Relaxed structures from a DFT study of gaseous NEt3; name: triethylamine

They can include metastable forms and fragments. An ion may have rearranged or come apart. Learned potentials proposed many of the starting structures.

The neutral form of the molecule with SMILES CCN(CC)CC (6 C, 15 H and 1 N atoms, singlet), relaxed in ωB97X-D3(BJ):
22
pbc="F F F"
C 2.36 -0.963 0.51
C 1.175 -0.912 -0.447
N -0.082 -0.522 0.187
C -1.187 -0.651 -0.759
C -2.56 -0.417 -0.14
C -0.031 0.765 0.88
C 0.218 2.001 0.007
H 3.222 -1.436 0.014
H 2.681 0.038 0.836
H 2.109 -1.554 1.405
H 1.424 -0.256 -1.312
H 1.017 -1.917 -0.871
H -1.147 -1.679 -1.155
H -1.059 0.017 -1.64
H -2.73 0.639 0.12
H -3.348 -0.708 -0.853
H -2.681 -1.02 0.773
H 0.748 0.7 1.654
H -0.976 0.889 1.43
H 0.237 2.908 0.631
H -0.572 2.134 -0.749
H 1.182 1.941 -0.522

The cation of the molecule with SMILES CCN(CC)CC (6 C, 15 H and 1 N atoms, charge +1, doublet), relaxed in ωB97X-D3(BJ):
22
pbc="F F F"
C -1.333 -1.706 -0.276
C -0.435 -1.275 0.89
N 0.092 0.066 0.704
C -0.808 1.206 0.705
C -0.885 1.878 -0.672
C 1.515 0.264 0.49
C 1.984 -0.339 -0.84
H -1.693 -2.725 -0.072
H -0.776 -1.718 -1.223
H -2.211 -1.053 -0.381
H -1.015 -1.256 1.83
H 0.413 -1.96 1.019
H -0.413 1.916 1.453
H -1.795 0.862 1.04
H 0.091 2.269 -0.993
H -1.581 2.726 -0.6
H -1.263 1.182 -1.434
H 1.721 1.341 0.537
H 2.031 -0.228 1.334
H 1.472 0.129 -1.693
H 3.063 -0.152 -0.939
H 1.826 -1.427 -0.877

The neutral form of the molecule with SMILES [CH2]N(CC)CC (5 C, 12 H and 1 N atoms, doublet), relaxed in ωB97X-D3(BJ):
18
pbc="F F F"
C 0.101 2.061 -0.156
N -0.195 0.765 0.239
C -1.127 0.031 -0.61
C -1.733 -1.192 0.068
C 0.897 0.007 0.839
C 1.888 -0.572 -0.172
H 0.816 2.607 0.466
H -0.704 2.618 -0.642
H -1.932 0.734 -0.877
H -0.645 -0.265 -1.563
H -2.176 -0.924 1.039
H -0.989 -1.987 0.236
H -2.525 -1.616 -0.568
H 1.42 0.688 1.529
H 0.473 -0.796 1.461
H 1.412 -1.323 -0.822
H 2.728 -1.063 0.346
H 2.291 0.227 -0.812

The cation of the molecule with SMILES [CH2]N(CC)CC (5 C, 12 H and 1 N atoms, charge +1, singlet), relaxed in ωB97X-D3(BJ):
18
pbc="F F F"
C 0.266 1.295 0.345
N 0.018 0.092 0.025
C -0.814 -0.285 -1.154
C -1.358 0.874 -1.962
C 0.534 -1.079 0.791
C 1.386 -0.741 1.997
H -0.136 2.113 -0.256
H 0.881 1.512 1.22
H -0.173 -0.938 -1.766
H -1.625 -0.91 -0.748
H -0.559 1.486 -2.408
H -2.032 1.516 -1.373
H -1.949 0.458 -2.79
H -0.359 -1.656 1.077
H 1.092 -1.682 0.059
H 2.303 -0.197 1.723
H 1.697 -1.687 2.463
H 0.829 -0.172 2.757

The anion of the molecule with SMILES [CH2]N(CC)CC (5 C, 12 H and 1 N atoms, charge -1, singlet), relaxed in ωB97X-D3(BJ):
18
pbc="F F F"
C -0.725 1.278 0.504
N -0.041 -0.022 0.191
C -0.764 -0.742 -0.838
C -2.125 -1.26 -0.378
C 1.309 0.215 -0.283
C 2.245 0.764 0.791
H -0.174 1.73 1.355
H -1.715 1.02 0.934
H -0.149 -1.608 -1.153
H -0.915 -0.086 -1.733
H -2.019 -1.84 0.555
H -2.819 -0.427 -0.191
H -2.572 -1.912 -1.151
H 1.721 -0.746 -0.65
H 1.293 0.931 -1.144
H 2.214 0.123 1.69
H 3.284 0.799 0.417
H 1.952 1.783 1.083

The neutral form of the molecule with SMILES C[CH]N(CC)CC (6 C, 14 H and 1 N atoms, doublet), relaxed in ωB97X-D3(BJ):
21
pbc="F F F"
C 1.065 1.906 1.047
C 0.301 1.243 -0.056
N -0.28 -0.009 0.142
C -1.072 -0.531 -0.969
C -2.413 0.18 -1.12
C 0.483 -0.999 0.892
C 1.7 -1.546 0.143
H 1.369 2.916 0.733
H 1.987 1.364 1.323
H 0.468 2.014 1.976
H -0.212 1.871 -0.787
H -0.503 -0.472 -1.918
H -1.251 -1.6 -0.776
H -2.989 -0.257 -1.951
H -3.004 0.089 -0.196
H -2.281 1.252 -1.331
H 0.801 -0.546 1.844
H -0.202 -1.821 1.157
H 1.399 -2.054 -0.787
H 2.25 -2.272 0.763
H 2.385 -0.728 -0.128

The cation of the molecule with SMILES C[CH]N(CC)CC (6 C, 14 H and 1 N atoms, charge +1, singlet), relaxed in ωB97X-D3(BJ):
21
pbc="F F F"
C 1.267 1.917 0.949
C 0.353 1.376 -0.084
N -0.088 0.177 -0.171
C -1.006 -0.216 -1.273
C -2.453 -0.263 -0.805
C 0.283 -0.907 0.775
C 1.59 -1.57 0.363
H 2.148 2.342 0.44
H 1.595 1.187 1.697
H 0.766 2.763 1.448
H 0.008 2.065 -0.865
H -0.871 0.508 -2.089
H -0.659 -1.195 -1.632
H -3.091 -0.577 -1.644
H -2.601 -0.984 0.013
H -2.793 0.727 -0.468
H 0.332 -0.483 1.786
H -0.549 -1.622 0.763
H 1.529 -1.981 -0.656
H 1.808 -2.401 1.049
H 2.432 -0.863 0.403

The anion of the molecule with SMILES C[CH]N(CC)CC (6 C, 14 H and 1 N atoms, charge -1, singlet), relaxed in ωB97X-D3(BJ):
21
pbc="F F F"
C -1.005 -2.019 1.086
C -1.168 -1.055 -0.079
N -0.093 -0.03 -0.029
C 1.186 -0.497 -0.539
C 2.403 0.293 -0.043
C -0.498 1.208 -0.675
C -1.552 1.955 0.135
H -1.721 -2.859 0.992
H 0.012 -2.498 1.214
H -1.216 -1.527 2.057
H -1.039 -1.628 -1.038
H 1.304 -1.543 -0.211
H 1.19 -0.525 -1.659
H 3.343 -0.149 -0.421
H 2.431 0.283 1.06
H 2.378 1.347 -0.366
H -0.897 1.002 -1.697
H 0.383 1.865 -0.811
H -1.948 2.827 -0.419
H -1.127 2.305 1.092
H -2.367 1.245 0.349

The neutral form of the molecule with SMILES [CH2]CN(CC)CC (6 C, 14 H and 1 N atoms, doublet), relaxed in ωB97X-D3(BJ):
21
pbc="F F F"
C 2.161 -0.519 -1.609
C 1.146 -1.011 -0.634
N 0.531 0.073 0.125
C -0.326 0.897 -0.723
C -0.829 2.16 -0.034
C -0.093 -0.379 1.367
C -1.347 -1.25 1.227
H 2.756 0.365 -1.363
H 2.436 -1.12 -2.48
H 0.396 -1.641 -1.163
H 1.636 -1.689 0.096
H 0.275 1.181 -1.602
H -1.189 0.317 -1.121
H -1.332 2.813 -0.764
H 0.01 2.717 0.41
H -1.555 1.941 0.764
H 0.676 -0.933 1.932
H -0.33 0.508 1.976
H -2.169 -0.706 0.735
H -1.705 -1.563 2.22
H -1.148 -2.162 0.642

The anion of the molecule with SMILES [CH2]CN(CC)CC (6 C, 14 H and 1 N atoms, charge -1, singlet), relaxed in ωB97X-D3(BJ):
21
pbc="F F F"
C 1.047 -1.349 -1.389
C 0.478 -1.223 -0.012
N -0.206 0.079 0.466
C 0.709 1.211 0.429
C 1.915 1.056 1.353
C -1.366 0.407 -0.352
C -2.474 -0.642 -0.294
H 0.291 -1.273 -2.196
H 1.886 -0.654 -1.593
H -0.288 -1.995 0.179
H 1.248 -1.4 0.759
H 1.073 1.399 -0.607
H 0.142 2.112 0.734
H 2.478 2.004 1.411
H 1.592 0.779 2.371
H 2.602 0.278 0.988
H -1.771 1.371 0.011
H -1.074 0.564 -1.415
H -3.384 -0.265 -0.793
H -2.173 -1.571 -0.802
H -2.723 -0.887 0.752
